Relaxed structures from a DFT study of S on C's site at the single Shockley stacking fault (3,1) on (0001) in SiC (P63mc); 4H polytype

They can include metastable forms, forms that only their symmetry keeps from distorting, and reference structures, such as a clean host or a free molecule. Many lattices were held, and may come from another functional. Learned potentials proposed many of the starting structures, and made any amorphous part.

A periodic cell with the fault and a point defect at one site (143 C, 1 S and 144 Si atoms), relaxed in r2SCAN:
288
Lattice="9.2277 -5.3276 0 0 10.6552 0 -1.538 -0.8879 30.2142" pbc="T T T"
Si 6.143 0.002 0.012
Si 9.223 -0.005 0
Si 3.075 5.318 0.012
Si 4.609 7.989 0
C 4.605 -2.668 1.894
C 7.665 -2.636 1.891
S 0.055 0.031 1.923
C 3.115 -0.048 1.855
C 6.136 0.011 1.9
C 7.677 2.634 1.891
C 1.517 2.721 1.856
C 4.657 2.688 1.865
C -0.007 5.321 1.894
C 3.079 5.307 1.9
C 6.12 5.33 1.89
C 1.549 7.954 1.891
Si 3.077 -1.778 2.524
Si 6.118 -1.744 2.527
Si 7.672 0.854 2.527
Si 0 3.552 2.524
Si 6.153 3.551 2.526
Si 1.549 6.168 2.527
Si 4.576 6.216 2.527
Si 7.48 -4.321 2.605
Si 4.57 0.941 2.564
Si 3.101 3.486 2.564
Si -0.001 8.637 2.606
Si 2.084 1.202 2.755
C 7.669 -4.432 4.436
C 3.076 -1.773 4.411
C 6.15 -1.777 4.413
C 4.66 0.873 4.445
C 7.698 0.881 4.413
C 0.004 3.548 4.412
C 3.086 3.597 4.445
C 6.152 3.551 4.413
C 1.537 6.213 4.413
C 4.613 6.225 4.413
C -0.003 8.856 4.436
C 1.515 0.873 4.485
Si 7.687 -0.892 5.046
Si 3.103 1.791 4.982
Si 7.681 4.434 5.05
Si 3.072 7.102 5.046
Si 6.13 -3.537 5.063
Si 1.54 -0.891 5.056
Si 4.623 -0.882 5.056
Si 0 1.777 5.056
Si 6.165 1.766 5.058
Si 1.549 4.443 5.055
Si 4.613 4.454 5.058
Si 0.002 7.075 5.064
C 6.149 -3.548 6.947
C 1.541 -0.894 6.944
C 4.613 -0.89 6.946
C 7.689 -0.888 6.94
C -0.003 1.779 6.944
C 3.089 1.782 6.928
C 6.162 1.781 6.947
C 1.536 4.438 6.946
C 4.624 4.444 6.947
C 7.695 4.442 6.938
C 0.003 7.098 6.948
C 3.076 7.101 6.94
Si 1.553 0.895 7.549
Si 7.692 -4.437 7.564
Si 3.077 -1.778 7.566
Si 6.15 -1.772 7.568
Si 4.611 0.895 7.557
Si 7.69 0.886 7.568
Si 3.082 3.544 7.557
Si 0 3.553 7.566
Si 6.157 3.553 7.568
Si 1.542 6.21 7.567
Si 4.614 6.215 7.568
Si 0.005 8.879 7.564
C 7.69 -4.441 9.45
C 1.541 0.888 9.443
C 4.617 0.887 9.449
C 3.078 3.553 9.449
C 0.001 8.878 9.45
C 3.077 -1.777 9.452
C 6.153 -1.776 9.453
C 7.692 0.886 9.453
C 0 3.552 9.452
C 6.155 3.552 9.453
C 1.54 6.215 9.453
C 4.615 6.216 9.453
Si 4.615 -2.664 10.08
Si 7.691 -2.664 10.079
Si 0.004 0.001 10.075
Si 3.078 0.001 10.075
Si 6.152 0.001 10.08
Si 1.541 2.663 10.075
Si 4.615 2.663 10.077
Si 7.691 2.663 10.08
Si 0.002 5.326 10.08
Si 3.077 5.326 10.08
Si 6.153 5.327 10.08
Si 1.54 7.991 10.079
C 4.615 -2.664 11.973
C 7.691 -2.665 11.972
C 0.001 -0.001 11.969
C 3.077 -0.001 11.97
C 6.153 -0.001 11.973
C 1.539 2.663 11.97
C 4.615 2.663 11.971
C 7.691 2.663 11.972
C 0.001 5.327 11.973
C 3.077 5.327 11.973
C 6.153 5.327 11.972
C 1.538 7.991 11.972
Si 7.691 -4.441 12.592
Si 3.076 -1.776 12.592
Si 6.153 -1.777 12.593
Si 1.539 0.887 12.591
Si 4.614 0.887 12.591
Si 7.691 0.887 12.593
Si 0.001 3.55 12.592
Si 3.077 3.55 12.591
Si 6.152 3.551 12.592
Si 1.539 6.215 12.593
Si 4.615 6.215 12.593
Si 0.001 8.879 12.592
C 7.69 -4.441 14.48
C 3.076 -1.777 14.48
C 6.152 -1.777 14.48
C 1.538 0.887 14.479
C 4.614 0.887 14.479
C 7.69 0.887 14.481
C 0 3.55 14.48
C 3.076 3.55 14.479
C 6.152 3.551 14.48
C 1.538 6.215 14.48
C 4.614 6.214 14.48
C 0 8.879 14.48
Si 6.152 -3.553 15.102
Si 1.538 -0.889 15.102
Si 4.614 -0.889 15.102
Si 7.69 -0.889 15.102
Si 0 1.774 15.102
Si 3.076 1.775 15.102
Si 6.152 1.775 15.102
Si 1.538 4.438 15.102
Si 4.614 4.438 15.102
Si 7.69 4.438 15.102
Si 0 7.103 15.102
Si 3.076 7.103 15.102
C 6.151 -3.553 16.99
C 1.537 -0.889 16.99
C 4.613 -0.889 16.989
C 7.689 -0.889 16.99
C -0.001 1.774 16.99
C 3.075 1.774 16.989
C 6.151 1.775 16.99
C 1.537 4.438 16.989
C 4.613 4.438 16.99
C 7.689 4.438 16.99
C -0.001 7.102 16.99
C 3.075 7.102 16.989
Si 4.613 -2.665 17.616
Si 7.689 -2.666 17.617
Si -0.001 -0.002 17.617
Si 3.075 -0.001 17.617
Si 6.151 -0.001 17.616
Si 1.537 2.662 17.617
Si 4.613 2.662 17.616
Si 7.689 2.662 17.617
Si -0.001 5.326 17.617
Si 3.075 5.326 17.616
Si 6.151 5.326 17.617
Si 1.537 7.99 17.617
C 4.611 -2.666 19.508
C 7.687 -2.666 19.509
C -0.002 -0.003 19.509
C 3.073 -0.002 19.509
C 6.149 -0.002 19.509
C 1.535 2.661 19.509
C 4.611 2.661 19.509
C 7.687 2.661 19.509
C -0.003 5.325 19.509
C 3.073 5.325 19.508
C 6.149 5.325 19.509
C 1.535 7.989 19.509
Si 6.149 -3.554 20.135
Si 1.535 -0.891 20.135
Si 4.611 -0.891 20.134
Si 7.687 -0.891 20.135
Si -0.003 1.773 20.135
Si 3.073 1.773 20.135
Si 6.149 1.773 20.135
Si 1.535 4.437 20.134
Si 4.611 4.437 20.135
Si 7.687 4.437 20.135
Si -0.003 7.101 20.135
Si 3.073 7.101 20.135
C 6.148 -3.554 22.027
C 1.535 -0.891 22.028
C 4.61 -0.891 22.027
C 7.686 -0.89 22.027
C -0.004 1.773 22.028
C 3.072 1.773 22.027
C 6.148 1.773 22.027
C 1.535 4.437 22.027
C 4.61 4.437 22.027
C 7.686 4.437 22.028
C -0.003 7.1 22.027
C 3.073 7.1 22.027
Si 4.61 -2.666 22.648
Si 7.686 -2.666 22.649
Si -0.003 -0.003 22.648
Si 3.073 -0.003 22.649
Si 6.148 -0.003 22.648
Si 1.535 2.662 22.649
Si 4.61 2.661 22.648
Si 7.686 2.66 22.648
Si -0.003 5.324 22.648
Si 3.072 5.325 22.648
Si 6.148 5.325 22.647
Si 1.535 7.988 22.649
C 4.61 -2.665 24.535
C 7.686 -2.665 24.536
C -0.002 -0.002 24.535
C 3.074 -0.003 24.535
C 6.148 -0.003 24.535
C 1.535 2.663 24.536
C 4.61 2.661 24.536
C 7.687 2.659 24.535
C -0.003 5.324 24.535
C 3.072 5.325 24.535
C 6.147 5.326 24.535
C 1.536 7.987 24.536
Si 7.686 -4.44 25.159
Si 3.072 -1.778 25.166
Si 6.147 -1.778 25.166
Si 1.539 0.888 25.16
Si 4.612 0.885 25.166
Si 7.687 0.88 25.161
Si -0.003 3.549 25.166
Si 6.148 3.549 25.158
Si 3.073 3.55 25.166
Si 1.534 6.211 25.166
Si 4.606 6.216 25.161
Si -0.001 8.876 25.159
C 7.687 -4.44 27.052
C 3.072 -1.776 27.06
C 6.145 -1.778 27.059
C 1.545 0.891 27.051
C 4.614 0.887 27.061
C 7.687 0.875 27.054
C -0.002 3.547 27.061
C 3.076 3.551 27.06
C 6.151 3.551 27.052
C 1.533 6.21 27.059
C 4.602 6.219 27.054
C 0 8.876 27.053
Si 4.607 -2.662 27.688
Si 7.684 -2.663 27.68
Si 0.012 0.006 27.653
Si 3.077 0 27.687
Si 6.147 -0.005 27.687
Si 7.689 2.647 27.652
Si 1.539 2.664 27.687
Si 4.614 2.663 27.68
Si -0.001 5.32 27.687
Si 3.07 5.325 27.687
Si 6.137 5.335 27.652
Si 1.537 7.985 27.68
C 0.013 0.007 29.543
C 7.69 2.643 29.549
C 6.134 5.337 29.549
C 4.606 -2.663 29.577
C 7.682 -2.664 29.566
C 3.074 0.001 29.57
C 6.148 -0.004 29.576
C 1.538 2.66 29.57
C 4.62 2.667 29.567
C -0.002 5.319 29.577
C 3.071 5.325 29.576
C 1.535 7.983 29.566
Si 7.688 4.438 29.977
Si 6.145 -3.541 30.204
Si 1.544 -0.899 30.205
Si -0.006 1.785 30.205
Si 3.082 1.779 30.209
Si 6.144 1.766 30.204
Si 4.602 4.437 30.204
Si 0.007 7.09 30.204

A periodic cell with the fault and a point defect at one site (143 C, 1 S and 144 Si atoms), relaxed in r2SCAN:
288
Lattice="9.2277 -5.3276 0 0 10.6552 0 -1.538 -0.8879 30.2142" pbc="T T T"
C 4.61 -2.659 1.895
C 7.683 -2.63 1.893
S 0.009 0.005 1.88
C 3.115 -0.006 1.893
C 6.156 0.002 1.891
C 7.669 2.639 1.893
C 1.553 2.701 1.893
C 4.624 2.67 1.895
C 0.003 5.322 1.895
C 3.08 5.33 1.891
C 6.12 5.322 1.892
C 1.564 7.968 1.893
Si 3.087 -1.777 2.532
Si 6.131 -1.758 2.53
Si 4.643 0.9 2.53
Si 7.691 0.862 2.529
Si 0.005 3.561 2.532
Si 3.101 3.57 2.53
Si 6.149 3.55 2.532
Si 1.543 6.188 2.529
Si 4.592 6.229 2.529
Si 7.446 -4.298 2.624
Si 1.801 1.04 2.631
Si 0.001 8.597 2.625
C 7.681 -4.43 4.444
C 3.079 -1.774 4.417
C 6.151 -1.769 4.416
C 1.555 0.897 4.448
C 4.626 0.891 4.416
C 7.691 0.883 4.416
C 0.003 3.553 4.417
C 3.085 3.56 4.416
C 6.155 3.553 4.417
C 1.544 6.211 4.416
C 4.61 6.218 4.416
C 0.004 8.867 4.444
Si 6.132 -3.536 5.059
Si 1.545 -0.891 5.058
Si 4.621 -0.879 5.051
Si 7.684 -0.888 5.053
Si 0.001 1.783 5.058
Si 3.105 1.792 5.059
Si 6.158 1.77 5.054
Si 1.55 4.441 5.051
Si 4.612 4.447 5.054
Si 7.688 4.438 5.054
Si 0.004 7.078 5.059
Si 3.073 7.098 5.054
C 6.146 -3.549 6.946
C 1.539 -0.889 6.942
C 4.613 -0.886 6.941
C 7.69 -0.89 6.942
C 0 1.776 6.942
C 3.083 1.779 6.946
C 6.155 1.777 6.943
C 1.54 4.437 6.941
C 4.617 4.441 6.943
C 7.69 4.439 6.939
C 0.001 7.096 6.946
C 3.074 7.104 6.943
Si 7.689 -4.439 7.566
Si 3.077 -1.776 7.568
Si 6.15 -1.773 7.569
Si 1.541 0.889 7.566
Si 4.618 0.889 7.57
Si 7.689 0.885 7.57
Si 0.001 3.552 7.568
Si 3.079 3.554 7.57
Si 6.152 3.551 7.568
Si 1.54 6.212 7.569
Si 4.611 6.216 7.57
Si 0.001 8.877 7.566
C 7.69 -4.44 9.449
C 1.539 0.888 9.449
C 0.001 8.878 9.449
C 3.077 -1.776 9.452
C 6.152 -1.776 9.452
C 4.616 0.887 9.452
C 7.69 0.887 9.452
C 0.001 3.551 9.452
C 3.077 3.552 9.452
C 6.153 3.551 9.452
C 1.539 6.214 9.452
C 4.614 6.215 9.453
Si 4.615 -2.664 10.084
Si 7.69 -2.664 10.082
Si 0.001 -0.001 10.08
Si 3.077 0 10.083
Si 6.153 0 10.084
Si 1.539 2.664 10.083
Si 4.615 2.664 10.083
Si 7.691 2.663 10.083
Si 0.001 5.327 10.084
Si 3.077 5.327 10.084
Si 6.152 5.327 10.083
Si 1.539 7.991 10.082
C 4.615 -2.664 11.973
C 7.691 -2.664 11.972
C 0.001 0 11.971
C 3.077 0 11.972
C 6.153 -0.001 11.974
C 1.539 2.663 11.972
C 4.615 2.664 11.973
C 7.691 2.663 11.972
C 0.001 5.327 11.973
C 3.077 5.327 11.974
C 6.153 5.327 11.972
C 1.539 7.991 11.972
Si 7.691 -4.44 12.597
Si 3.077 -1.776 12.597
Si 6.153 -1.777 12.597
Si 1.539 0.887 12.597
Si 4.615 0.888 12.597
Si 7.691 0.887 12.597
Si 0.001 3.551 12.597
Si 3.077 3.551 12.597
Si 6.153 3.551 12.597
Si 1.539 6.215 12.597
Si 4.615 6.215 12.597
Si 0.001 8.879 12.597
C 7.691 -4.441 14.481
C 3.077 -1.777 14.482
C 6.153 -1.777 14.482
C 1.539 0.887 14.481
C 4.615 0.887 14.482
C 7.691 0.887 14.482
C 0.001 3.551 14.482
C 3.077 3.551 14.482
C 6.153 3.551 14.482
C 1.539 6.215 14.482
C 4.615 6.215 14.482
C 0.001 8.879 14.481
Si 6.153 -3.553 15.106
Si 1.539 -0.889 15.107
Si 4.615 -0.889 15.106
Si 7.691 -0.889 15.107
Si 0.001 1.775 15.107
Si 3.077 1.775 15.106
Si 6.153 1.775 15.107
Si 1.539 4.439 15.106
Si 4.615 4.439 15.107
Si 7.691 4.439 15.106
Si 0.001 7.103 15.106
Si 3.077 7.103 15.107
C 6.153 -3.553 16.992
C 1.539 -0.889 16.992
C 4.615 -0.889 16.992
C 7.691 -0.889 16.992
C 0.001 1.775 16.992
C 3.077 1.775 16.992
C 6.153 1.775 16.992
C 1.539 4.439 16.992
C 4.615 4.439 16.992
C 7.691 4.439 16.992
C 0.001 7.103 16.992
C 3.077 7.103 16.992
Si 4.615 -2.665 17.62
Si 7.691 -2.665 17.62
Si 0.001 -0.001 17.621
Si 3.077 -0.001 17.62
Si 6.153 -0.001 17.62
Si 1.539 2.663 17.62
Si 4.615 2.663 17.62
Si 7.691 2.663 17.621
Si 0.001 5.327 17.62
Si 3.077 5.326 17.62
Si 6.153 5.326 17.621
Si 1.539 7.99 17.621
C 4.614 -2.665 19.511
C 7.69 -2.665 19.511
C 0 -0.002 19.512
C 3.076 -0.002 19.511
C 6.152 -0.002 19.511
C 1.538 2.662 19.511
C 4.614 2.662 19.511
C 7.69 2.662 19.512
C 0 5.326 19.511
C 3.076 5.326 19.511
C 6.152 5.326 19.512
C 1.538 7.99 19.511
Si 6.152 -3.553 20.139
Si 1.538 -0.89 20.139
Si 4.614 -0.89 20.138
Si 7.69 -0.889 20.138
Si 0 1.774 20.139
Si 3.075 1.774 20.138
Si 6.152 1.774 20.139
Si 1.538 4.438 20.138
Si 4.614 4.438 20.139
Si 7.69 4.438 20.14
Si 0 7.102 20.139
Si 3.077 7.101 20.138
C 6.152 -3.553 22.03
C 1.538 -0.89 22.03
C 4.614 -0.889 22.03
C 7.69 -0.888 22.029
C 0 1.775 22.03
C 3.075 1.774 22.03
C 6.152 1.774 22.03
C 1.538 4.438 22.03
C 4.614 4.438 22.03
C 7.69 4.438 22.032
C 0 7.102 22.03
C 3.077 7.101 22.029
Si 4.614 -2.665 22.653
Si 7.69 -2.663 22.651
Si 0.001 -0.001 22.653
Si 3.076 -0.002 22.653
Si 6.151 -0.002 22.653
Si 1.538 2.663 22.653
Si 4.613 2.662 22.651
Si 7.69 2.662 22.653
Si 0 5.326 22.653
Si 3.076 5.326 22.653
Si 6.151 5.327 22.653
Si 1.54 7.989 22.651
C 4.614 -2.664 24.54
C 7.69 -2.662 24.536
C 0.002 0 24.539
C 3.078 -0.001 24.54
C 6.151 -0.002 24.539
C 1.539 2.664 24.54
C 4.612 2.662 24.535
C 7.69 2.661 24.54
C 0.001 5.326 24.54
C 3.075 5.326 24.539
C 6.151 5.327 24.54
C 1.541 7.989 24.536
Si 7.691 -4.436 25.163
Si 3.076 -1.776 25.171
Si 6.152 -1.777 25.17
Si 1.543 0.89 25.167
Si 4.615 0.888 25.17
Si 7.69 0.882 25.167
Si 6.149 3.549 25.164
Si 0 3.55 25.171
Si 3.077 3.551 25.17
Si 1.538 6.215 25.17
Si 4.61 6.217 25.167
Si 0.005 8.877 25.163
C 7.691 -4.431 27.053
C 3.075 -1.775 27.067
C 6.153 -1.778 27.066
C 1.547 0.892 27.058
C 4.617 0.888 27.066
C 7.689 0.878 27.057
C 0.001 3.55 27.067
C 6.145 3.547 27.055
C 3.078 3.553 27.066
C 1.537 6.216 27.066
C 4.606 6.219 27.057
C 0.009 8.875 27.053
Si 4.615 -2.661 27.687
Si 7.69 -2.664 27.684
Si 0.002 0 27.658
Si 3.082 0 27.687
Si 6.15 -0.004 27.687
Si 1.542 2.668 27.688
Si 4.613 2.663 27.683
Si 7.693 2.662 27.658
Si 0.003 5.326 27.687
Si 3.072 5.327 27.687
Si 6.152 5.33 27.658
Si 1.539 7.99 27.684
C 4.611 -2.662 29.579
C 7.692 -2.667 29.583
C 0.035 0.02 29.555
C 3.082 0.003 29.579
C 6.154 -0.004 29.579
C 7.69 2.625 29.554
C 1.544 2.667 29.579
C 4.619 2.666 29.582
C 0 5.324 29.579
C 3.074 5.331 29.579
C 6.118 5.347 29.554
C 1.537 7.994 29.583
Si 7.689 4.439 29.831
Si 3.08 -3.55 30.211
Si 6.143 -3.545 30.2
Si 1.554 -0.881 30.204
Si 4.615 -0.888 30.2
Si 0.015 1.786 30.204
Si 3.075 1.775 30.208
Si 6.154 1.765 30.203
Si -1.535 4.442 30.211
Si 1.538 4.44 30.2
Si 4.606 4.446 30.202
Si 0.002 7.092 30.2
